Relaxed crystal structures

PbNbSe2 (P63/mmc), relaxed in r2SCAN+rVV10:
{"group": "P6_3/mmc", "cell": {"a": 3.465, "c": 18.632}, "sites": [["Pb", "2a", 0, 0, 0], ["Nb", "2c", "1/3", "2/3", 0.25], ["Se", "4e", 0, 0, 0.1615]]}

SnNbSe2 (P-6m2), relaxed in r2SCAN+rVV10:
{"group": "P-6m2", "cell": {"a": 3.434, "c": 9.161}, "sites": [["Sn", "1a", 0, 0, 0], ["Nb", "1d", "1/3", "2/3", 0.5], ["Se", "2g", 0, 0, 0.3185]]}

SnTaSe2 (P-6m2), relaxed in r2SCAN+rVV10:
{"group": "P-6m2", "cell": {"a": 3.419, "c": 9.194}, "sites": [["Sn", "1a", 0, 0, 0], ["Ta", "1d", "1/3", "2/3", 0.5], ["Se", "2g", 0, 0, 0.3192]]}

SnTaS2 (P-6m2), relaxed in r2SCAN+rVV10:
{"group": "P-6m2", "cell": {"a": 3.311, "c": 8.724}, "sites": [["Sn", "1a", 0, 0, 0], ["Ta", "1d", "1/3", "2/3", 0.5], ["S", "2g", 0, 0, 0.3217]]}

SnVS2 (P-6m2), relaxed in r2SCAN+rVV10:
{"group": "P-6m2", "cell": {"a": 3.243, "c": 8.432}, "sites": [["Sn", "1a", 0, 0, 0], ["V", "1d", "1/3", "2/3", 0.5], ["S", "2g", 0, 0, 0.3302]]}

SnNbSe2 (P63/mmc), relaxed in r2SCAN+rVV10:
{"group": "P6_3/mmc", "cell": {"a": 3.435, "c": 18.27}, "sites": [["Sn", "2a", 0, 0, 0], ["Nb", "2c", "1/3", "2/3", 0.25], ["Se", "4e", 0, 0, 0.1591]]}

PbNbTe2 (P-6m2), relaxed in r2SCAN+rVV10:
{"group": "P-6m2", "cell": {"a": 3.645, "c": 10.068}, "sites": [["Pb", "1a", 0, 0, 0], ["Nb", "1d", "1/3", "2/3", 0.5], ["Te", "2g", 0, 0, 0.3197]]}

PbTaSe2 (P-6m2), relaxed in r2SCAN+rVV10:
{"group": "P-6m2", "cell": {"a": 3.447, "c": 9.361}, "sites": [["Pb", "1a", 0, 0, 0], ["Ta", "1d", "1/3", "2/3", 0.5], ["Se", "2g", 0, 0, 0.3236]]}

SnNbSe2 (P-6m2), relaxed in r2SCAN+rVV10:
{"group": "P-6m2", "cell": {"a": 3.426, "c": 8.788}, "sites": [["Sn", "1e", "2/3", "1/3", 0], ["Nb", "1d", "1/3", "2/3", 0.5], ["Se", "2g", 0, 0, 0.3088]]}

PbNbSe2 (P-6m2), relaxed in r2SCAN+rVV10:
{"group": "P-6m2", "cell": {"a": 3.459, "c": 8.823}, "sites": [["Pb", "1e", "2/3", "1/3", 0], ["Nb", "1d", "1/3", "2/3", 0.5], ["Se", "2g", 0, 0, 0.3111]]}
